Relaxed structures: Cr2Hf2C3

In Cr2Hf2C3, every Cr atom was replaced by Ru or W. Each began in the structure of Cr2Hf2C3, and the atoms and the lattice relaxed within its symmetry.

Cr2Hf2C3 (C2/m), relaxed in r2SCAN (VASP):
{"group": "C2/m", "cell": {"a": 10.696, "b": 3.106, "c": 5.201, "beta": 110.4}, "sites": [["C", "2a", 0, 0, 0], ["C", "4i", 0.2444, 0, 0.7366], ["Cr", "4i", 0.1558, 0, 0.3346], ["Hf", "4i", 0.1097, 0.5, 0.833]]}

Ru2Hf2C3 (C2/m), relaxed in PBEsol (GPAW):
{"group": "C2/m", "cell": {"a": 10.579, "b": 3.221, "c": 5.306, "beta": 108.53}, "sites": [["C", "2a", 0, 0, 0], ["C", "4i", 0.2437, 0, 0.7436], ["Hf", "4i", 0.1114, 0.5, 0.8409], ["Ru", "4i", 0.1568, 0, 0.3399]]}

W2Hf2C3 (C2/m), relaxed in PBEsol (GPAW):
{"group": "C2/m", "cell": {"a": 10.689, "b": 3.152, "c": 5.402, "beta": 105.71}, "sites": [["C", "2a", 0, 0, 0], ["C", "4i", 0.2495, 0.5, 0.2497], ["Hf", "4i", 0.1179, 0.5, 0.8497], ["W", "4i", 0.1411, 0, 0.351]]}

Ru2Hf2C3 (C2/m), held on the lattice of Cr2Hf2C3, relaxed in r2SCAN (VASP):
{"group": "C2/m", "cell": {"a": 10.696, "b": 3.106, "c": 5.201, "beta": 110.4}, "sites": [["C", "2a", 0, 0, 0], ["C", "4i", 0.2426, 0, 0.7507], ["Hf", "4i", 0.1093, 0.5, 0.8287], ["Ru", "4i", 0.1548, 0, 0.3383]]}

Ru2Hf2C3 (C2/m), held on the lattice of Cr2Hf2C3, relaxed in PBEsol (GPAW):
{"group": "C2/m", "cell": {"a": 10.678, "b": 3.083, "c": 5.182, "beta": 110.6}, "sites": [["C", "2a", 0, 0, 0], ["C", "4i", 0.2435, 0, 0.7505], ["Hf", "4i", 0.1086, 0.5, 0.8257], ["Ru", "4i", 0.1548, 0, 0.3373]]}
